Relaxed structures from a DFT study of interstitial O at the (110) twin boundary in MnP-type NiSi

They can include metastable forms and reference structures, such as a clean host or a free molecule. Learned potentials proposed many of the starting structures, and made any amorphous part.

A slab (72 Ni and 72 Si atoms), relaxed in r2SCAN with the first 24 atoms held:
144
Lattice="5.5689 6.1081 0 -5.5689 6.1081 0 0 0 37.12" pbc="T T F"
Si -1.821 2.359 17.306
Si -1.821 8.467 17.306
Ni 0.339 1.717 17.931
Ni -2.386 4.613 17.909
Ni 3.183 4.613 17.909
Ni 0.339 7.825 17.931
Si 1.032 3.9 18.268
Si 1.032 10.008 18.268
Si -3.737 6.305 18.835
Si 1.832 6.305 18.835
Ni -0.304 5.476 19.248
Ni -3.089 8.527 19.225
Ni 2.48 8.527 19.225
Ni -0.304 11.584 19.248
Si -0.96 3.261 19.644
Si -0.96 9.369 19.644
Si -1.754 6.962 20.218
Si 3.815 6.962 20.218
Ni -2.452 4.786 20.535
Ni 3.117 4.786 20.535
Ni 0.395 1.574 20.56
Ni 0.395 7.682 20.56
Si -4.607 5.432 21.175
Si 0.962 5.431 21.175
Si -1.679 5.647 6.408
Si 3.954 5.633 6.445
Ni -2.554 3.571 6.706
Ni 0.304 0.611 6.865
Ni -2.337 9.638 6.908
Si 1.125 2.685 6.973
Ni 0.183 6.711 7.012
Si 0.934 8.812 7.045
Si 1.751 5.119 7.386
Si -3.833 5.157 7.498
Ni -0.286 4.288 7.797
Ni 2.451 7.22 7.924
Ni -3.033 7.237 7.971
Ni -0.29 10.484 8.107
Si -1.932 2.834 8.66
Si 4.598 6.661 8.651
Si -1.098 6.349 8.824
Si -1.819 8.939 8.955
Ni 0.396 2.207 9.365
Ni 3.149 5.146 9.422
Ni 0.352 8.257 9.36
Si 1.049 4.49 9.87
Si 1.042 10.561 9.973
Ni -1.088 4.186 10.085
Si -3.623 6.892 10.223
Si 1.928 6.931 10.31
Ni 5.259 6.168 10.818
Ni 2.474 3.071 10.885
Ni -0.257 6.286 10.95
Ni 2.464 9.143 10.905
Si -0.882 8.477 11.33
Si -0.848 2.288 11.359
Si 3.732 4.794 11.733
Si -1.942 4.933 11.893
Ni 0.355 4.093 12.237
Ni 0.368 10.191 12.243
Ni -2.468 7.098 12.279
Ni 3.161 7.067 12.306
Si -4.657 6.366 12.761
Si 0.985 6.362 12.802
Si 1.849 2.697 13.151
Si 1.89 8.794 13.16
Ni -0.335 1.985 13.671
Ni 2.487 4.948 13.684
Ni -0.315 8.077 13.651
Ni -3.151 4.973 13.759
Si -0.918 4.234 14.142
Si -0.9 10.331 14.145
Si -1.826 6.67 14.59
Si 3.738 6.658 14.598
Ni -5.218 5.942 15.043
Ni 0.361 5.938 15.048
Ni -2.432 2.811 15.085
Ni -2.425 8.918 15.062
Si 0.952 2.06 15.6
Si 0.948 8.166 15.598
Si -3.687 4.526 15.986
Si 1.901 4.532 15.958
Ni -0.314 3.787 16.37
Ni -0.321 9.895 16.38
Ni -3.118 6.76 16.509
Ni 2.447 6.757 16.519
Si -0.885 6.075 17.002
Si 4.68 6.076 17
Si 1.897 3.035 21.468
Si 1.897 9.143 21.468
Ni -0.343 3.724 21.956
Ni -0.342 9.833 21.956
Ni -3.106 6.862 22.111
Ni 2.463 6.861 22.112
Si -0.892 1.496 22.507
Si -0.892 7.604 22.506
Si -1.839 5.131 22.864
Si 3.731 5.131 22.863
Ni -2.436 2.903 23.431
Ni -5.216 5.885 23.408
Ni 0.353 5.885 23.407
Ni -2.436 9.011 23.431
Si 0.953 3.63 23.863
Si 0.954 9.738 23.863
Si -3.719 7.317 24.341
Si 1.85 7.317 24.341
Ni -0.333 1.938 24.758
Ni -3.113 5.064 24.792
Ni 2.456 5.064 24.79
Ni -0.333 8.046 24.757
Si -0.927 5.801 25.322
Si 4.642 5.802 25.323
Si -1.86 3.342 25.685
Si -1.86 9.451 25.684
Ni 0.349 4.079 26.115
Ni 0.35 10.188 26.116
Ni -2.436 7.202 26.23
Ni 3.133 7.202 26.231
Si 0.909 1.819 26.721
Si 0.908 7.928 26.721
Si -3.727 5.49 27.081
Si 1.841 5.489 27.08
Ni 2.439 3.242 27.598
Ni -0.317 6.194 27.61
Ni 5.253 6.195 27.611
Ni 2.439 9.35 27.599
Si -0.971 3.978 27.993
Si -0.971 10.087 27.992
Si -1.796 7.63 28.519
Si 3.773 7.631 28.52
Ni 0.311 2.352 28.909
Ni -2.43 5.447 28.912
Ni 3.139 5.449 28.909
Ni 0.31 8.46 28.91
Si -4.502 6.299 29.512
Si 1.067 6.298 29.51
Si 1.751 3.908 29.875
Si 1.748 10.016 29.875
Ni -0.297 4.688 30.007
Ni -0.298 10.798 30.007
Ni -3.199 7.908 30.159
Ni 2.369 7.908 30.16
Si -1.513 3.05 30.623
Si -1.509 9.156 30.621

A slab (72 Ni, 1 O and 72 Si atoms), relaxed in r2SCAN with the first 24 atoms held:
145
Lattice="5.5689 6.1081 0 -5.5689 6.1081 0 0 0 37.12" pbc="T T F"
Si -1.821 2.359 17.306
Si -1.821 8.467 17.306
Ni 0.339 1.717 17.931
Ni -2.386 4.613 17.909
Ni 3.183 4.613 17.909
Ni 0.339 7.825 17.931
Si 1.032 3.9 18.268
Si 1.032 10.008 18.268
Si -3.737 6.305 18.835
Si 1.832 6.305 18.835
Ni -0.304 5.476 19.248
Ni -3.089 8.527 19.225
Ni 2.48 8.527 19.225
Ni -0.304 11.584 19.248
Si -0.96 3.261 19.644
Si -0.96 9.369 19.644
Si -1.754 6.962 20.218
Si 3.815 6.962 20.218
Ni -2.452 4.786 20.535
Ni 3.117 4.786 20.535
Ni 0.395 1.574 20.56
Ni 0.395 7.682 20.56
Si -4.607 5.432 21.175
Si 0.962 5.431 21.175
Si -1.678 5.714 6.491
Si 3.891 5.715 6.491
Ni 0.268 0.665 6.888
Ni -2.466 3.627 6.942
Ni 3.103 3.627 6.942
Ni 0.268 6.773 6.888
Si 0.973 2.782 7.088
Si 0.973 8.89 7.088
Si -3.854 5.217 7.542
Si 1.715 5.217 7.542
Ni -3.096 7.355 8.019
Ni 2.473 7.354 8.019
Ni -0.347 4.447 8.071
Ni -0.347 10.555 8.071
Si -0.966 6.739 8.691
Si 4.603 6.739 8.692
Si -1.859 2.968 8.977
Si -1.859 9.076 8.978
Ni 0.361 2.299 9.463
Ni -2.452 5.243 9.475
Ni 3.117 5.243 9.476
Ni 0.361 8.408 9.463
Si 0.935 4.535 9.973
Si 0.935 10.643 9.973
Si -3.68 6.992 10.335
Si 1.889 6.992 10.335
Ni 2.45 3.129 10.918
Ni -0.332 6.24 10.872
Ni 5.237 6.241 10.872
Ni 2.45 9.237 10.918
Si -0.926 2.394 11.378
Si -0.926 8.501 11.378
Si -1.857 4.843 11.763
Si 3.712 4.843 11.763
Ni 0.348 4.103 12.251
Ni -2.437 7.094 12.316
Ni 3.131 7.094 12.316
Ni 0.348 10.211 12.25
Si -4.626 6.369 12.77
Si 0.942 6.369 12.77
Si 1.856 2.696 13.176
Si 1.857 8.805 13.176
Ni -0.329 1.973 13.663
Ni -3.115 4.957 13.697
Ni 2.454 4.957 13.697
Ni -0.329 8.082 13.664
Si -0.923 4.231 14.151
Si -0.923 10.34 14.15
Si -1.835 6.657 14.597
Si 3.734 6.656 14.596
Ni -5.215 5.936 15.037
Ni 0.354 5.936 15.037
Ni -2.43 2.81 15.074
Ni -2.43 8.919 15.075
Si 0.942 2.056 15.607
Si 0.942 8.164 15.608
Si -3.677 4.532 15.966
Si 1.892 4.532 15.965
Ni -0.319 3.791 16.38
Ni -0.319 9.899 16.379
Ni -3.122 6.759 16.514
Ni 2.448 6.759 16.513
Si -0.886 6.076 17
Si 4.683 6.076 16.999
Si 1.898 3.034 21.468
Si 1.893 9.146 21.466
Ni -0.333 3.719 21.972
Ni -0.347 9.837 21.954
Ni -3.102 6.859 22.116
Ni 2.459 6.867 22.11
Si -0.901 1.49 22.498
Si -0.889 7.609 22.508
Si -1.826 5.131 22.86
Si 3.72 5.133 22.872
Ni -2.438 2.905 23.431
Ni -5.222 5.884 23.402
Ni 0.356 5.886 23.406
Ni -2.434 9.019 23.429
Si 0.95 3.645 23.898
Si 0.952 9.731 23.86
Si -3.707 7.316 24.323
Si 1.846 7.315 24.343
Ni -0.342 1.95 24.733
Ni -3.107 5.064 24.769
Ni 2.452 5.06 24.823
Ni -0.329 8.035 24.768
Si -0.901 5.786 25.344
Si 4.645 5.815 25.323
Si -1.875 3.347 25.695
Si -1.832 9.458 25.67
Ni 0.354 10.2 26.11
Ni 0.329 4.068 26.211
Ni -2.407 7.197 26.238
Ni 3.125 7.206 26.222
Si 0.972 1.786 26.612
Si 0.894 7.952 26.75
Si -3.722 5.495 27.039
Si 1.822 5.532 27.126
Ni 2.47 3.285 27.548
Ni 5.286 6.212 27.624
Ni 2.39 9.395 27.631
Ni -0.32 6.25 27.688
Si -1.091 4.101 28.031
Si -0.956 10.086 27.993
Si 3.795 7.696 28.425
Ni 0.358 2.526 28.609
Si -1.836 7.701 28.554
Ni 3.163 5.512 28.921
Ni -2.522 5.57 28.936
Ni 0.32 8.434 29.015
Si -4.654 6.3 29.627
Si 1.053 6.317 29.66
Si 1.818 3.974 29.837
Si 1.825 10.013 29.926
Ni -0.319 10.676 30.015
Ni -0.295 4.53 30.076
Ni -3.302 7.943 30.208
Ni 2.552 7.917 30.192
Si -0.838 2.367 30.632
Si -1.501 9.031 30.694
O 0.427 1.23 30.994

A slab (72 Ni, 1 O and 72 Si atoms), relaxed in r2SCAN with the first 24 atoms held:
145
Lattice="5.5689 6.1081 0 -5.5689 6.1081 0 0 0 37.12" pbc="T T F"
Si -1.821 2.359 17.306
Si -1.821 8.467 17.306
Ni 0.339 1.717 17.931
Ni -2.386 4.613 17.909
Ni 3.183 4.613 17.909
Ni 0.339 7.825 17.931
Si 1.032 3.9 18.268
Si 1.032 10.008 18.268
Si -3.737 6.305 18.835
Si 1.832 6.305 18.835
Ni -0.304 5.476 19.248
Ni -3.089 8.527 19.225
Ni 2.48 8.527 19.225
Ni -0.304 11.584 19.248
Si -0.96 3.261 19.644
Si -0.96 9.369 19.644
Si -1.754 6.962 20.218
Si 3.815 6.962 20.218
Ni -2.452 4.786 20.535
Ni 3.117 4.786 20.535
Ni 0.395 1.574 20.56
Ni 0.395 7.682 20.56
Si -4.607 5.432 21.175
Si 0.962 5.431 21.175
O 0.197 9.584 5.485
Si -0.779 10.889 5.951
Si -1.615 5.74 6.513
Ni 0.305 0.554 6.801
Ni 3.106 3.58 6.93
Si 1.008 8.987 6.857
Ni -2.414 3.663 6.971
Ni 0.329 6.8 6.988
Si 0.938 2.747 7.072
Si 1.848 5.269 7.474
Si -3.811 5.22 7.632
Ni -0.283 4.46 8.078
Ni -3.113 7.376 8.066
Ni 2.439 7.476 8.075
Ni -0.348 10.621 8.216
Si 4.553 6.77 8.536
Si -0.974 6.761 8.712
Si -1.808 3.001 8.997
Si -1.877 9.129 8.999
Ni 0.33 8.441 9.441
Ni 0.364 2.305 9.453
Ni -2.431 5.264 9.521
Ni 3.117 5.297 9.493
Si 0.963 4.563 9.963
Si 0.97 10.643 10.037
Si 1.859 7.017 10.327
Si -3.69 7.014 10.351
Ni 5.236 6.245 10.818
Ni 2.449 3.149 10.937
Ni -0.336 6.253 10.881
Ni 2.47 9.234 10.92
Si -0.898 2.385 11.378
Si -0.922 8.513 11.375
Si -1.84 4.841 11.777
Si 3.729 4.855 11.762
Ni 0.357 4.107 12.256
Ni -2.439 7.101 12.321
Ni 3.136 7.096 12.294
Ni 0.358 10.215 12.277
Si -4.636 6.369 12.749
Si 0.947 6.374 12.766
Si 1.854 2.696 13.181
Si 1.867 8.799 13.179
Ni -0.327 1.972 13.667
Ni -3.113 4.959 13.697
Ni 2.456 4.961 13.695
Ni -0.324 8.081 13.666
Si -0.921 4.232 14.153
Si -0.93 10.341 14.156
Si -1.833 6.656 14.596
Si 3.73 6.662 14.589
Ni -5.217 5.937 15.03
Ni 0.355 5.937 15.037
Ni -2.427 2.813 15.079
Ni -2.429 8.916 15.074
Si 0.941 2.055 15.61
Si 0.943 8.164 15.611
Si -3.679 4.534 15.965
Si 1.894 4.532 15.963
Ni -0.318 3.792 16.382
Ni -0.319 9.901 16.379
Ni -3.122 6.759 16.514
Ni 2.449 6.758 16.512
Si -0.887 6.077 16.999
Si 4.683 6.075 16.997
Si 1.898 3.034 21.468
Si 1.898 9.142 21.468
Ni -0.342 3.722 21.957
Ni -0.342 9.83 21.957
Ni -3.105 6.859 22.113
Ni 2.464 6.858 22.112
Si -0.891 1.493 22.508
Si -0.891 7.601 22.507
Si -1.839 5.126 22.865
Si 3.73 5.126 22.865
Ni -2.436 2.898 23.432
Ni -5.216 5.879 23.409
Ni 0.353 5.879 23.408
Ni -2.436 9.006 23.432
Si 0.953 3.623 23.866
Si 0.953 9.731 23.865
Si -3.718 7.31 24.342
Si 1.851 7.31 24.342
Ni -0.333 1.93 24.76
Ni -3.113 5.056 24.794
Ni 2.456 5.056 24.793
Ni -0.333 8.038 24.759
Si -0.926 5.793 25.325
Si 4.643 5.793 25.325
Si -1.861 3.333 25.687
Si -1.861 9.441 25.687
Ni 0.349 4.069 26.119
Ni 0.349 10.177 26.119
Ni -2.437 7.192 26.233
Ni 3.132 7.192 26.233
Si 0.907 1.808 26.724
Si 0.907 7.917 26.724
Si -3.726 5.478 27.084
Si 1.842 5.478 27.084
Ni 2.439 3.229 27.602
Ni -0.317 6.182 27.615
Ni 5.252 6.181 27.614
Ni 2.439 9.337 27.602
Si -0.971 3.965 27.997
Si -0.971 10.074 27.996
Si -1.797 7.617 28.522
Si 3.772 7.617 28.524
Ni 0.31 2.338 28.914
Ni -2.43 5.435 28.916
Ni 3.138 5.434 28.915
Ni 0.309 8.446 28.914
Si -4.503 6.285 29.515
Si 1.067 6.285 29.515
Si 1.75 3.893 29.879
Si 1.748 10.002 29.878
Ni -0.297 4.675 30.012
Ni -0.299 10.783 30.012
Ni -3.199 7.893 30.165
Ni 2.369 7.894 30.164
Si -1.514 3.038 30.627
Si -1.51 9.141 30.627

A slab (72 Ni, 1 O and 72 Si atoms), relaxed in r2SCAN with the first 24 atoms held:
145
Lattice="5.5689 6.1081 0 -5.5689 6.1081 0 0 0 37.12" pbc="T T F"
Si -1.821 2.359 17.306
Si -1.821 8.467 17.306
Ni 0.339 1.717 17.931
Ni -2.386 4.613 17.909
Ni 3.183 4.613 17.909
Ni 0.339 7.825 17.931
Si 1.032 3.9 18.268
Si 1.032 10.008 18.268
Si -3.737 6.305 18.835
Si 1.832 6.305 18.835
Ni -0.304 5.476 19.248
Ni -3.089 8.527 19.225
Ni 2.48 8.527 19.225
Ni -0.304 11.584 19.248
Si -0.96 3.261 19.644
Si -0.96 9.369 19.644
Si -1.754 6.962 20.218
Si 3.815 6.962 20.218
Ni -2.452 4.786 20.535
Ni 3.117 4.786 20.535
Ni 0.395 1.574 20.56
Ni 0.395 7.682 20.56
Si -4.607 5.432 21.175
Si 0.962 5.431 21.175
Si -1.679 5.719 6.493
Si 3.89 5.72 6.494
Ni 0.266 0.67 6.891
Ni -2.467 3.631 6.944
Ni 3.102 3.631 6.944
Ni 0.266 6.778 6.891
Si 0.972 2.787 7.09
Si 0.972 8.895 7.09
Si -3.855 5.222 7.544
Si 1.713 5.222 7.544
Ni -3.097 7.359 8.022
Ni 2.472 7.359 8.022
Ni -0.348 4.452 8.073
Ni -0.347 10.56 8.073
Si -0.967 6.743 8.694
Si 4.602 6.743 8.694
Si -1.86 2.972 8.979
Si -1.86 9.08 8.979
Ni 0.361 2.303 9.465
Ni -2.453 5.247 9.477
Ni 3.116 5.247 9.477
Ni 0.361 8.411 9.465
Si 0.935 4.538 9.975
Si 0.934 10.647 9.975
Si -3.681 6.996 10.337
Si 1.888 6.996 10.337
Ni 2.449 3.132 10.919
Ni -0.332 6.244 10.874
Ni 5.237 6.244 10.875
Ni 2.449 9.24 10.919
Si -0.927 2.397 11.38
Si -0.926 8.505 11.38
Si -1.857 4.846 11.764
Si 3.712 4.846 11.764
Ni 0.348 4.106 12.252
Ni -2.438 7.097 12.318
Ni 3.131 7.097 12.317
Ni 0.348 10.214 12.252
Si -4.626 6.371 12.772
Si 0.942 6.372 12.771
Si 1.856 2.699 13.177
Si 1.856 8.807 13.177
Ni -0.329 1.975 13.665
Ni -3.115 4.959 13.699
Ni 2.453 4.959 13.699
Ni -0.329 8.084 13.665
Si -0.924 4.233 14.152
Si -0.924 10.342 14.152
Si -1.835 6.658 14.598
Si 3.734 6.658 14.597
Ni -5.215 5.937 15.038
Ni 0.354 5.936 15.037
Ni -2.43 2.811 15.074
Ni -2.431 8.919 15.075
Si 0.942 2.057 15.608
Si 0.942 8.164 15.609
Si -3.677 4.533 15.966
Si 1.892 4.533 15.966
Ni -0.319 3.791 16.38
Ni -0.319 9.899 16.379
Ni -3.122 6.76 16.515
Ni 2.447 6.759 16.514
Si -0.886 6.076 17
Si 4.683 6.076 17
Si 1.891 3.034 21.458
Si 1.907 9.138 21.469
Ni -0.344 3.72 21.95
Ni -0.339 9.825 21.943
Ni -3.1 6.853 22.116
Ni 2.465 6.857 22.123
Si -0.886 1.496 22.52
Si -0.884 7.598 22.508
Si 3.732 5.121 22.845
Si -1.828 5.127 22.866
Ni -2.424 2.899 23.441
Ni -5.214 5.885 23.411
Ni 0.352 5.885 23.42
Ni -2.437 9.006 23.402
Si 0.946 3.611 23.849
Si 0.978 9.727 23.831
Si -3.693 7.317 24.357
Si 1.854 7.328 24.374
Ni -0.331 1.932 24.79
Ni -3.107 5.071 24.78
Ni 2.431 5.075 24.759
Ni -0.325 8.054 24.758
Si -0.931 5.819 25.344
Si 4.573 5.818 25.261
Si -1.885 9.438 25.627
Si -1.877 3.352 25.728
Ni 0.362 10.227 26.015
Ni 0.353 4.092 26.09
Ni -2.419 7.203 26.284
Ni 3.097 7.225 26.295
Si 0.968 1.857 26.707
Si 0.876 7.971 26.771
Si -3.731 5.478 27.081
Si 1.781 5.525 27.058
Ni 5.242 6.261 27.379
Ni 2.459 3.28 27.568
Ni -0.36 6.234 27.681
Ni 2.461 9.35 27.678
Si -0.93 10.146 27.846
Si -0.873 3.916 28.03
Si -1.991 7.659 28.689
Si 3.941 7.656 28.72
Ni 3.219 5.497 28.789
Ni 0.53 2.232 28.94
Ni -2.416 5.382 28.936
Ni 0.123 8.489 28.959
Si 1.117 6.332 29.486
Ni 5.445 6 29.8
Si 1.413 10.252 29.754
Si 1.966 3.823 29.868
Ni -0.116 4.604 29.997
Ni 2.244 8.127 30.079
Si -3.732 6.771 30.303
Si -1.022 10.212 30.32
Si -1.869 3.518 30.576
Ni -2.207 8.563 30.985
O -3.1 7.124 31.733

A slab (72 Ni, 1 O and 72 Si atoms), relaxed in r2SCAN with the first 24 atoms held:
145
Lattice="5.5689 6.1081 0 -5.5689 6.1081 0 0 0 37.12" pbc="T T F"
Si -1.821 2.359 17.306
Si -1.821 8.467 17.306
Ni 0.339 1.717 17.931
Ni -2.386 4.613 17.909
Ni 3.183 4.613 17.909
Ni 0.339 7.825 17.931
Si 1.032 3.9 18.268
Si 1.032 10.008 18.268
Si -3.737 6.305 18.835
Si 1.832 6.305 18.835
Ni -0.304 5.476 19.248
Ni -3.089 8.527 19.225
Ni 2.48 8.527 19.225
Ni -0.304 11.584 19.248
Si -0.96 3.261 19.644
Si -0.96 9.369 19.644
Si -1.754 6.962 20.218
Si 3.815 6.962 20.218
Ni -2.452 4.786 20.535
Ni 3.117 4.786 20.535
Ni 0.395 1.574 20.56
Ni 0.395 7.682 20.56
Si -4.607 5.432 21.175
Si 0.962 5.431 21.175
Si -1.677 5.711 6.49
Si 3.892 5.711 6.49
Ni 0.269 0.661 6.887
Ni -2.465 3.623 6.942
Ni 3.104 3.623 6.942
Ni 0.268 6.769 6.887
Si 0.973 2.779 7.088
Si 0.973 8.887 7.088
Si -3.853 5.214 7.542
Si 1.716 5.214 7.542
Ni -3.096 7.351 8.019
Ni 2.473 7.351 8.019
Ni -0.346 4.444 8.07
Ni -0.346 10.552 8.07
Si -0.965 6.735 8.691
Si 4.604 6.736 8.691
Si -1.858 2.964 8.977
Si -1.858 9.073 8.977
Ni 0.362 2.296 9.463
Ni -2.451 5.24 9.475
Ni 3.118 5.24 9.475
Ni 0.362 8.404 9.463
Si 0.936 4.532 9.972
Si 0.936 10.64 9.973
Si -3.679 6.989 10.335
Si 1.89 6.989 10.335
Ni 2.451 3.126 10.917
Ni -0.331 6.237 10.872
Ni 5.238 6.237 10.872
Ni 2.451 9.234 10.917
Si -0.925 2.391 11.378
Si -0.925 8.499 11.378
Si -1.856 4.84 11.762
Si 3.713 4.84 11.762
Ni 0.349 4.101 12.25
Ni 0.349 10.209 12.25
Ni -2.437 7.091 12.315
Ni 3.132 7.091 12.316
Si -4.626 6.367 12.77
Si 0.943 6.367 12.769
Si 1.857 2.694 13.176
Si 1.858 8.803 13.176
Ni -0.328 1.971 13.664
Ni -3.114 4.956 13.697
Ni 2.455 4.955 13.697
Ni -0.328 8.08 13.663
Si -0.922 4.23 14.15
Si -0.922 10.338 14.151
Si -1.834 6.655 14.596
Si 3.734 6.655 14.596
Ni -5.215 5.935 15.037
Ni 0.354 5.935 15.036
Ni -2.43 2.809 15.074
Ni -2.43 8.917 15.074
Si 0.942 2.055 15.608
Si 0.942 8.163 15.608
Si -3.677 4.532 15.966
Si 1.893 4.531 15.965
Ni -0.318 3.791 16.379
Ni -0.318 9.898 16.38
Ni -3.121 6.759 16.513
Ni 2.448 6.758 16.513
Si -0.885 6.076 16.999
Si 4.683 6.076 17
Si 1.893 3.037 21.463
Si 1.899 9.142 21.469
Ni -0.348 3.725 21.953
Ni -0.338 9.828 21.958
Ni -3.106 6.861 22.11
Ni 2.463 6.861 22.12
Si -0.894 1.498 22.512
Si -0.894 7.6 22.504
Si -1.844 5.129 22.869
Si 3.733 5.127 22.853
Ni -2.437 2.902 23.437
Ni -5.216 5.889 23.408
Ni 0.349 5.882 23.406
Ni -2.438 9.01 23.42
Si 0.946 3.617 23.857
Si 0.955 9.739 23.868
Si -3.71 7.313 24.344
Si 1.853 7.312 24.355
Ni -0.335 8.049 24.747
Ni -0.332 1.926 24.773
Ni -3.118 5.057 24.801
Ni 2.45 5.056 24.77
Si -0.934 5.801 25.32
Si 4.637 5.789 25.318
Si -1.869 3.329 25.697
Si -1.858 9.45 25.675
Ni 0.333 4.062 26.105
Ni 0.349 10.19 26.132
Ni -2.434 7.2 26.238
Ni 3.133 7.18 26.264
Si 0.931 1.832 26.731
Si 0.897 7.942 26.72
Si 1.775 5.504 27.014
Si -3.724 5.496 27.103
Ni 2.437 3.277 27.598
Ni -0.345 6.207 27.613
Ni 5.274 6.212 27.601
Ni 2.44 9.36 27.612
Si -0.973 3.999 28.017
Si -0.984 10.096 28.003
Si -1.823 7.649 28.512
Si 3.842 7.695 28.511
Ni 3.137 5.555 28.743
Ni 0.278 8.462 28.917
Ni 0.385 2.374 28.952
Ni -2.463 5.454 28.962
Si 1.071 6.317 29.49
Si -4.594 6.266 29.588
Si 1.832 3.987 29.814
Si 1.744 9.995 29.906
Ni -0.266 4.69 30.009
Ni 2.397 7.911 30.114
Ni -0.339 10.667 30.052
Ni -3.139 7.729 30.234
Si -1.454 3.018 30.618
Si -1.18 8.703 31.039
O 2.826 3.401 31.064
